Relaxed structures: amorphous Ti50Pb40Ba10 oxide

A learned potential made each cell by melting and quenching, and DFT then relaxed it at 0 K.

A cell of the glass, with its volume free (Ba4O60Pb16Ti20), relaxed in r2SCAN+rVV10:
100
Lattice="11.5407 0 0 0 11.5407 0 0 0 11.5407" pbc="T T T"
O 9.34 4.291 0.108
O 4.342 9.449 0.114
O 10.663 7.506 0.155
O 0.277 4.968 0.251
O 5.481 4.971 0.617
O 3.554 6.962 0.586
Ti 2.77 2.581 0.7
O 6.653 0.071 1.039
Ti 10.639 3.221 0.998
O 0.845 9.449 1.15
O 2.856 4.49 1.475
Pb 0.499 0.278 1.627
O 4.119 1.916 1.594
O 0.987 2.823 1.602
Ti 4.25 5.625 1.722
Pb 8.572 10.873 1.819
O 9.504 2.193 1.907
O 7.694 6.2 2.114
Ti 1.02 4.907 2.194
Pb 2.94 8.624 2.237
Ba 7.117 3.455 2.321
O 1.331 6.725 2.442
Pb 4.865 0.01 2.53
O 10.787 4.591 2.572
O 7.578 9.05 2.816
O 4.861 7.224 2.897
Ti 6.812 7.455 2.943
Pb 11.08 8.031 2.886
O 2.258 0.279 3.065
O 4.809 4.79 3.55
O 0.157 10.288 3.749
O 8.499 0.254 3.939
O 1.652 4.379 3.882
O 5.881 1.633 3.968
Pb 10.366 2.462 4.216
Pb 3.252 2.744 4.23
O 8.435 3.612 4.604
Pb 9.298 5.663 4.616
Ti 1.642 11.013 4.579
Ti 4.786 6.218 4.697
O 6.72 6.849 4.685
O 2.978 9.862 4.917
Ti 7.039 0.658 4.951
O 0.209 7.159 5.077
Ti 1.045 5.578 5.221
O 3.036 6.232 5.187
O 6.138 10.649 5.203
Pb 9.948 10.305 5.327
O 11.066 4.492 5.403
O 1.609 1.039 5.712
Pb 7.307 8.655 6.044
O 10.273 0.888 6.217
O 3.656 3.486 6.346
O 5.116 8.452 6.447
O 5.166 5.782 6.503
O 0.521 10.309 6.511
Pb 4.32 10.469 6.537
O 7.449 1.277 6.636
Ba 6.958 3.885 6.877
Ti 3.385 5.187 7.005
O 1.448 5.317 7.032
Ti 0.534 0.446 7.128
O 9.053 5.58 7.158
O 8.897 10.553 7.545
Ba 0.848 7.997 7.614
Pb 10.81 3.985 7.708
Ti 9.013 0.966 7.775
O 3.282 6.984 7.969
O 7.012 7.278 8.071
Ti 5.022 7.467 8.058
O 8.777 2.738 8.412
O 9.709 8.302 8.439
Ba 3.692 2.019 8.507
Ti 8.732 6.791 8.478
O 1.712 0.462 8.556
O 10.87 1.059 8.552
O 3.911 4.596 8.675
O 4.646 8.966 9.091
O 1.256 3.09 9.318
O 10.912 5.81 9.327
Ti 9.144 10.016 9.327
O 8.478 0.283 9.545
O 6.268 3.683 9.587
Ti 0.638 1.523 9.887
Pb 1.777 5.209 10.039
O 5.084 6.617 9.989
Ti 4.985 4.638 10.251
O 8.471 6.298 10.257
O 1.849 8.32 10.257
O 7.725 9.393 10.333
O 10.807 10.065 10.256
Pb 8.206 2.42 10.548
Pb 6.006 10.894 10.539
Ti 3.74 8.168 10.585
O 3.655 3.384 10.811
Ti 10.265 5.799 11.012
O 10.817 2.035 11.067
Ti 0.271 8.819 11.135
O 1.943 1.153 11.287
Pb 6.946 7.383 11.386

A cell of the glass, with its volume free (Ba4O60Pb16Ti20), relaxed in r2SCAN+rVV10:
100
Lattice="11.6174 0 0 0 11.6174 0 0 0 11.6174" pbc="T T T"
Ti 11.074 5.605 0.139
Pb 6.5 8.763 0.443
Pb 2.587 7.592 0.516
Ti 10.288 0.95 0.749
O 8.837 8.147 0.744
O 8.701 11.326 0.652
Pb 4.916 1.109 0.818
Ti 8.404 3.305 0.881
O 9.743 4.762 0.999
O 6.064 6.437 1.064
O 0.523 6.473 1.332
O 7.115 1.821 1.424
Ti 9.85 9.609 1.618
O 11.039 11.159 1.768
O 9.832 2.043 2.138
O 5.901 11.112 2.179
Ti 7.592 11.547 2.274
O 10.876 8.49 2.642
O 7.645 4.043 2.704
O 4.969 2.711 2.814
Pb 4.336 5.306 2.846
Ba 8.555 6.505 2.755
O 8.43 9.975 2.787
Ti 6.691 2.633 3.25
Ti 0.429 7.113 3.171
O 2.336 6.575 3.311
Pb 0.99 3.742 3.433
Pb 1.032 11.037 3.497
O 7.839 1.065 3.778
O 11.04 5.929 3.927
Ti 9.714 1.706 4.079
O 1.809 1.56 4.161
O 4.805 7.111 4.342
O 10.809 0.369 4.368
O 10.724 3.156 4.373
O 1.067 8.201 4.67
O 3.932 4.161 4.907
Ti 3.033 7.452 4.88
Pb 3.967 1.588 4.987
O 6.561 2.929 5.158
O 7.933 7.383 5.208
Pb 5.97 9.041 5.387
O 1.191 4.25 5.652
O 3.476 9.155 5.659
O 9.949 9.509 5.869
O 9.237 1.867 6.033
O 0.958 10.559 6
Pb 0.498 1.619 6.089
Ba 6.238 5.454 6.147
Ti 0.086 8.844 6.094
O 2.838 6.354 6.227
Pb 10.826 4.97 6.339
Ti 2.958 4.377 6.371
Ti 7.536 2.195 6.554
O 10.672 7.254 6.589
Ti 8.914 7.982 6.566
O 2.844 2.526 6.874
O 3.379 0.085 6.96
Ti 2.584 10.112 6.968
O 7.059 0.641 7.221
Pb 9.236 11.166 7.227
O 5.622 7.787 7.258
O 7.729 9.313 7.353
O 1.179 8.526 7.562
O 4.272 4.665 7.716
O 7.303 3.546 7.835
O 8.185 6.86 7.947
O 0.481 5.698 8.235
O 1.06 0.559 8.431
Ti 2.665 1.294 8.438
Ti 6.799 8.095 8.613
Ba 3.505 7.005 8.696
O 3.211 9.696 8.664
Pb 5.17 2.887 8.771
Ti 0.162 7.331 8.833
O 10.433 8.777 8.861
Pb 8.456 4.96 9.352
O 2.255 2.847 9.487
Pb 11.548 2.701 9.587
O 6.418 6.266 9.729
O 3.575 0.448 9.767
O 5.428 8.744 9.779
O 7.923 9.109 10.033
Pb 7.89 0.01 10.137
Ti 4.367 10.325 10.054
O 1.336 7.66 10.194
O 10.355 6.67 10.357
Ba 1.077 10.497 10.378
Ti 9.594 8.456 10.496
O 4.997 3.65 10.847
O 5.894 11.292 10.83
O 0.469 4.351 11.049
O 9.173 2.199 11.242
Ti 5.718 5.429 11.214
O 3.769 5.893 11.186
O 0.092 1.243 11.285
O 7.374 4.324 11.426
O 10.568 9.651 11.392
Pb 2.752 3.722 11.491
O 3.46 9.842 11.475

A cell of the glass, with its volume free (Ba4O60Pb16Ti20), relaxed in r2SCAN+rVV10:
100
Lattice="11.5345 0 0 0 11.5345 0 0 0 11.5345" pbc="T T T"
Pb 8.51 0.541 0.046
Pb 11.151 2.762 0.031
O 4.542 7.445 0.207
O 9.727 6.94 0.688
O 4.573 3.216 0.902
Ba 3.054 0.846 0.958
O 4.016 9.938 1.323
O 0.967 10.54 1.403
Ti 0.139 6.088 1.465
O 9.663 10.058 1.496
O 9.497 1.433 1.798
Ti 11.093 0.161 1.935
O 1.848 5.811 1.934
O 0.679 1.652 1.983
Pb 5.972 6.608 1.981
O 10.826 4.625 2.123
Ti 9.604 8.399 2.085
Pb 2.237 8.691 2.234
O 11.453 7.733 2.379
O 7.817 8.045 2.499
O 6.963 2.642 2.626
Ti 5.115 2.964 2.562
Pb 8.511 4.459 2.654
Pb 5.68 10.476 2.738
O 4.808 1.051 2.991
O 5.325 4.672 3.407
Pb 0.926 3.352 3.487
O 4.638 7.489 3.527
Pb 8.252 1.046 3.619
O 3.284 2.986 3.6
O 10.73 11.295 3.657
O 9.729 8.468 4.049
Pb 3.354 5.336 4.307
O 7.919 6.046 4.392
Ti 8.047 7.817 4.514
O 4.184 10.182 4.541
O 9.023 3.013 4.58
O 1.075 9.765 4.614
O 6.574 8.977 4.704
Pb 0.159 7.636 4.792
O 0.177 1.837 4.993
Pb 3.98 1.59 5.217
Ti 4.894 8.247 5.155
Ti 0.05 11.523 5.278
Ti 2.678 9.981 5.525
O 2.055 0.34 5.774
O 3.056 8.207 5.79
Ti 10.176 2.525 5.902
Ba 6.685 4.39 5.991
O 9.939 0.588 6.075
O 11.246 4.075 6.215
O 3.98 4.116 6.286
O 5.399 6.869 6.3
O 8.434 8.069 6.394
Pb 7.356 10.516 6.721
O 1.846 5.913 7.046
O 0.247 10.578 7.039
O 10.911 6.752 7.238
O 5.471 9.336 7.264
O 2.959 10.193 7.441
O 9.213 2.613 7.499
O 8.471 5.286 7.531
Ti 0.209 5.042 7.598
Ti 9.082 6.907 7.625
Ti 3.247 4.861 7.744
Ti 1.652 0.048 7.84
O 5.78 0.294 8.043
O 0.9 1.714 8.08
Ti 5.28 7.623 8.066
Pb 10.091 0.285 8.48
Ba 1.426 8.219 8.505
O 8.437 10.227 8.65
Ti 4.484 10.633 8.57
O 3.263 0.845 8.683
O 1.638 4.205 8.679
O 4.23 6.098 8.68
O 6.902 3.661 8.784
O 6.827 7.258 8.902
O 3.929 3.415 9.021
Ti 8.809 3.643 8.977
Ti 2.281 2.449 9.138
O 10.54 4.665 9.087
O 4.106 8.645 9.224
O 9.475 7.257 9.435
O 1.242 10.836 9.524
Pb 5.623 1.935 9.648
O 9.016 2.241 10.149
Pb 6.344 5.391 10.183
Pb 8.36 8.947 10.402
O 10.764 9.205 10.439
O 4.609 10.752 10.404
Ti 10.004 5.976 10.624
O 8.554 4.875 10.686
O 1.873 2.487 10.861
Ti 3.908 9.024 11.139
Ti 0.46 10.23 11.056
O 0.306 5.766 11.159
O 2.063 8.844 11.205
Ba 2.993 5.101 11.275
O 10.868 0.306 11.388

A cell of the glass, with its volume free (Ba4O60Pb16Ti20), relaxed in r2SCAN+rVV10:
100
Lattice="11.7076 0 0 0 11.7076 0 0 0 11.7076" pbc="T T T"
Ti 5.949 3.943 0.111
O 2.716 1.92 0.257
Pb 3.556 7.66 0.628
O 5.441 2.266 0.822
O 6.974 9.545 0.816
O 11.114 6.016 0.918
Pb 2.676 10.96 0.895
Pb 1.504 5.212 1.117
Ba 9.45 3.983 1.313
Ti 10.08 7.425 1.323
O 0.374 3.267 1.476
O 4.341 9.559 1.518
O 8.453 6.606 1.696
O 5.86 7.309 1.839
O 5.969 4.586 1.951
O 1.965 8.116 2.324
Ti 5.945 9.181 2.261
Pb 10.676 0.336 2.439
O 10.684 8.454 2.711
Ti 6.827 5.924 2.757
O 0.75 10.681 2.807
O 8.78 11.132 2.936
Ba 4.304 2.726 3.325
Ti 0.711 8.864 3.337
O 1.759 1.544 3.42
Ti 0.742 3.016 3.411
O 1.794 4.456 3.43
O 6.179 10.707 3.379
O 10.539 2.781 3.531
O 8.243 4.904 3.625
O 3.272 11.162 3.824
O 7.413 8.456 3.88
Ti 8.004 10.311 4.239
O 5.887 6.119 4.319
O 4.832 8.747 4.34
Ba 3.081 6.556 4.367
Ti 1.57 11.623 4.494
O 0.532 7.508 4.644
O 11.2 0.46 4.727
Ti 4.82 10.916 4.684
Pb 9.746 7.529 4.947
O 5.232 1.017 4.984
O 8.442 1.988 5.043
O 1.181 9.799 5.147
Ti 6.07 7.854 5.224
O 9.493 9.693 5.18
Ti 10.305 2.205 5.333
O 6.326 3.339 5.293
Ti 8.095 4.116 5.255
O 0.487 2.973 5.474
O 3.916 4.392 5.5
O 7.325 11.372 5.692
Ti 6.801 1.487 5.922
O 9.765 3.916 6.056
Pb 0.08 5.229 6.095
O 1.994 0.433 6.193
Ti 5.43 4.891 6.174
O 7.492 5.412 6.354
O 4.737 10.37 6.442
O 5.047 6.8 6.527
Ti 1.054 8.273 6.455
O 6.923 8.792 6.641
Pb 10.82 10.762 6.584
O 1.998 6.823 6.749
O 11.064 7.963 6.996
O 10.524 1.442 7.154
Pb 1.032 2.153 7.483
O 7.518 2.408 7.536
Ti 6.655 10.499 7.453
O 5.798 0.704 7.642
O 5.443 4.181 7.939
O 1.787 9.269 8.008
Pb 3.392 11.254 7.972
O 0.226 4.453 8.165
O 8.255 10.967 8.185
Pb 5.805 7.507 8.532
Ti 5.652 2.401 8.551
Pb 9.003 1.251 8.824
Ba 8.226 4.657 8.819
O 5.821 9.814 9.008
Pb 3.152 4.776 9.125
O 3.913 2.151 9.216
O 10.008 6.325 9.363
O 3.73 7.176 9.428
Pb 10.642 8.382 9.382
Ti 2.193 8.167 9.46
Ti 11.433 5.145 9.759
O 0.843 7.01 9.836
O 6.368 2.499 10.169
O 10.38 3.842 10.432
O 1.331 4.363 10.667
O 2.395 9.18 10.945
Pb 6.61 11.081 10.859
O 4.437 4.397 11.025
Ti 4.26 1.811 11.126
O 4.478 11.705 11.113
Pb 0.609 2.293 11.186
O 7.436 4.837 11.317
Pb 7.425 7.437 11.525
O 9.628 8.321 11.562

A cell of the glass, with its volume free (Ba4O60Pb16Ti20), relaxed in r2SCAN+rVV10:
100
Lattice="11.5154 0 0 0 11.5154 0 0 0 11.5154" pbc="T T T"
Pb 7.181 1.177 0.004
O 6.718 7.919 0.213
O 9.786 2.894 0.383
O 0.757 4.755 0.444
O 11.379 7.1 0.62
Pb 7.774 5.925 0.67
O 4.648 0.598 0.798
O 7.22 10.522 1.024
Pb 4.947 9.792 1.218
O 3.138 2.564 1.269
O 5.727 3.414 1.362
Pb 0.766 2.754 1.486
O 2.321 6.623 1.903
Ti 4.942 1.979 2.121
Ti 0.369 5.962 2.083
Pb 10.496 9.262 2.103
O 2.428 9.398 2.151
O 10.292 5.243 2.522
Pb 8.832 3.379 2.588
O 9.131 0.556 2.693
O 6.529 1.103 2.672
O 0.387 0.001 2.792
Ti 7.4 11.035 3.097
Pb 3.593 5.09 3.21
Ti 2.225 7.973 3.222
O 1.294 4.541 3.305
O 5.782 10.046 3.346
O 0.369 7.407 3.381
O 8.713 9.444 3.554
Ti 10.572 0.82 3.711
O 4.073 1.894 3.746
Pb 2.361 11.241 3.723
O 7.527 5.036 3.774
O 3.733 7.218 4.084
Pb 6.234 7.742 4.131
O 10.811 2.63 4.199
O 1.945 9.168 4.804
Ti 1.004 3.571 4.904
Ba 9.71 6.305 4.943
O 7.489 11.106 4.998
O 1.798 1.995 5.141
O 10.241 11.432 5.219
Ti 6.777 4.532 5.328
Ti 3.776 2.643 5.45
O 2.894 4.271 5.404
O 5.581 3.145 5.502
Ti 8.983 9.971 5.474
O 10.49 8.772 5.624
Pb 5.187 10.938 5.604
O 5.804 5.987 5.763
Ti 0.727 8.595 6.025
O 5.337 8.703 5.98
O 7.948 8.299 6.139
O 0.174 4.239 6.426
O 8.209 4.33 6.414
Pb 3.886 6.954 6.539
O 0.939 6.866 6.583
Ba 9.951 2.068 6.894
O 3.841 1.944 7.134
O 8.887 10.536 7.341
O 7.534 1.413 7.478
Ti 6.71 8.546 7.471
O 0.914 9.616 7.46
O 10.031 6.323 7.614
O 6.166 10.357 7.733
Ti 0.09 5.654 7.817
O 3.488 10.347 7.868
O 1.188 0.912 8.028
Pb 5.867 2.738 8.23
O 5.581 7.277 8.239
Pb 2.095 2.86 8.394
Ti 7.617 11.402 8.358
Pb 7.942 5.499 8.5
Ti 1.776 10.875 8.589
Ba 10.245 8.777 8.81
O 7.612 8.546 9.191
Ti 4.688 10.787 9.187
O 11.205 4.318 9.263
O 5.88 0.716 9.444
O 10.248 1.636 9.444
O 8.158 3.424 9.439
O 0.601 6.717 9.412
O 0.623 10.28 9.946
O 3.82 2.683 10.083
Ti 9.798 3.251 10.133
Ti 5.605 7.385 10.139
O 8.266 11.067 10.09
O 3.144 11.316 10.143
O 5.293 9.452 10.215
O 6.253 5.618 10.509
O 9.444 5.638 10.638
O 3.974 7.018 10.582
Ti 11.271 5.779 10.773
Ti 7.77 9.391 11.047
Pb 10.895 0.286 11.073
O 1.347 1.572 11.055
Ti 3.164 1.448 11.239
Ba 2.018 8.402 11.203
Pb 4.256 4.6 11.432
O 9.374 8.931 11.495

A cell of the glass, with its volume free (Ba4O60Pb16Ti20), relaxed in r2SCAN+rVV10:
100
Lattice="11.7216 0 0 0 11.7216 0 0 0 11.7216" pbc="T T T"
Ti 2.082 1.798 0.139
Pb 5.227 2.875 0.098
O 4.52 5.927 0.186
Pb 7.826 8.07 0.316
O 11.347 4.098 0.427
O 4.632 10.009 0.374
Ba 8.669 0.997 0.489
O 8.697 6.02 0.524
Ti 2.771 5.384 0.587
O 2.327 11.704 0.558
O 2.932 3.502 0.68
Ba 11.305 6.71 0.698
O 9.952 9.117 0.705
O 10.954 11.383 0.771
Ti 5.583 11.348 1.026
O 1.166 1.78 1.817
O 8.221 3.541 1.78
O 1.012 9.767 1.79
O 7.172 10.898 1.82
O 4.871 1.084 2.071
O 1.929 5.672 2.172
Ti 10.809 9.934 2.201
Pb 10.726 3 2.319
Ti 8.479 5.311 2.283
Ti 1.3 11.654 2.253
O 8.046 7.351 2.552
O 10.155 5.282 2.854
O 10.844 8.285 3.093
Pb 2.523 3.655 3.224
O 9.157 10.175 3.309
O 11.518 11.431 3.314
Pb 5.558 6.785 3.388
O 2.58 0.014 3.608
O 5.236 10.438 3.575
Ti 4.391 0.288 3.677
O 7.077 5.172 3.662
Ti 7.25 10.539 3.741
Pb 7.029 2.909 3.848
Ti 9.031 8.283 3.799
O 0.34 3.561 4.092
O 3.827 5.263 4.301
O 7.322 8.953 4.588
Ba 0.24 6.426 4.738
O 7.317 0.203 4.89
O 9.213 3.154 5.021
O 4.73 0.95 5.299
O 9.517 7.518 5.316
Pb 11.033 10.933 5.519
Ti 11.01 3.069 5.555
O 5.249 7.111 5.645
Pb 2.253 1.235 6.003
O 11.57 1.395 5.961
Ti 3.979 5.859 5.981
Ba 3.924 9.358 6.078
O 6.77 2.77 6.266
O 1.57 10.856 6.271
O 0.051 4.488 6.441
O 2.515 6.863 6.368
Ti 6.468 0.632 6.604
Pb 7.71 7.227 6.679
Ti 8.438 3.629 6.826
O 9.056 5.318 6.915
O 4.464 4.367 6.998
O 5.783 10.793 7.133
O 9.996 3.032 7.534
O 7.983 0.485 7.725
O 11.173 6.802 7.733
O 11.529 9.71 7.728
Ti 5.688 3.37 7.9
Ti 10.783 5.016 7.973
O 5.296 1.597 8.066
O 8.801 8.784 8.061
O 2.29 0.656 8.325
Ti 1.407 10.69 8.278
O 7.381 3.917 8.374
Ti 10.545 8.386 8.428
Pb 10.202 0.914 8.534
O 2.714 9.538 8.528
Pb 2.038 7.153 8.729
Pb 2.481 2.997 8.9
O 4.248 6.847 8.894
O 0.484 4.263 8.993
Pb 7.426 10.324 8.966
Pb 4.4 0 9.467
O 5.071 4.098 9.663
O 9.999 4.982 9.74
O 0.617 10.752 10.048
Ti 5.142 5.94 10.119
O 6.851 6.441 10.123
O 10.909 8.437 10.179
O 9.374 11.012 10.201
O 9.901 2.275 10.334
O 0.952 2.221 10.543
Ti 11.184 3.562 10.472
Pb 8.02 4.477 10.632
O 3.627 1.765 10.689
Ti 10.793 10.266 11.003
O 1.783 6.073 11.06
O 6.17 0.603 11.335
Pb 2.454 9.543 11.619
